Relaxed structures from a DFT study of gaseous GaCl(OMe); name: chloro(methoxo)gallium

They can include metastable forms and fragments. An ion may have rearranged or come apart. Learned potentials proposed many of the starting structures.

The neutral form of GaCl(OMe) (1 C, 1 Cl, 1 Ga, 3 H and 1 O atoms, doublet), relaxed in ωB97X-D3(BJ):
7
pbc="F F F"
Ga 1.376 -0.908 -0.716
Cl 1.401 -2.528 -2.141
C -0.555 0.726 0.609
O -0.261 -0.304 -0.316
H -0.462 0.375 1.642
H 0.09 1.602 0.478
H -1.59 1.037 0.443

The cation of GaCl(OMe) (1 C, 1 Cl, 1 Ga, 3 H and 1 O atoms, charge +1, singlet), relaxed in ωB97X-D3(BJ):
7
pbc="F F F"
Ga 0.904 -1.19 -0.86
Cl 2.383 -2.217 -1.78
C -0.655 0.76 0.569
O -0.457 -0.497 -0.147
H -0.033 0.782 1.462
H -0.435 1.601 -0.087
H -1.707 0.761 0.843

The anion of GaCl(OMe) (1 C, 1 Cl, 1 Ga, 3 H and 1 O atoms, charge -1, singlet), relaxed in ωB97X-D3(BJ):
7
pbc="F F F"
Ga 1.145 -1.758 -0.686
Cl -0.436 -1.052 -2.394
C -0.168 0.587 0.608
O 0.751 -0.461 0.619
H -0.911 0.471 1.416
H -0.718 0.658 -0.34
H 0.336 1.555 0.776
